Relaxed crystal structures

MnReN2 (R3m), relaxed in r2SCAN:
{"group": "R3m", "cell": {"a": 2.839, "c": 18.335}, "sites": [["Re", "3a", 0, 0, 0], ["Mn", "3a", "-1/3", "1/3", 0.1766], ["N", "3a", 0, 0, 0.7335], ["N", "3a", 0, 0, 0.5966]]}

MnTaN2 (Cm), relaxed in r2SCAN:
{"group": "Cm", "cell": {"a": 5.16, "b": 3.017, "c": 5.658, "beta": 110.1}, "sites": [["Mn", "2a", 0, 0, 0], ["Ta", "2a", 0.1618, 0, 0.5127], ["N", "2a", 0.4004, 0, 0.2669], ["N", "2a", 0.5889, 0, 0.763]]}

Mn3N (P-4m2), relaxed in r2SCAN:
{"group": "P-4m2", "cell": {"a": 3.984, "c": 3.841}, "sites": [["Mn", "1a", 0, 0, 0], ["Mn", "2g", 0, 0.5, 0.4607], ["N", "1d", 0, 0, 0.5]]}

Mn3ReN4 (I222), relaxed in r2SCAN:
{"group": "I222", "cell": {"a": 4.569, "b": 4.599, "c": 9.125}, "sites": [["Mn", "2a", 0, 0, 0], ["Mn", "4j", 0, 0.5, 0.2628], ["Re", "2c", 0, 0, 0.5], ["N", "8k", 0.2459, 0.2227, 0.6212]]}
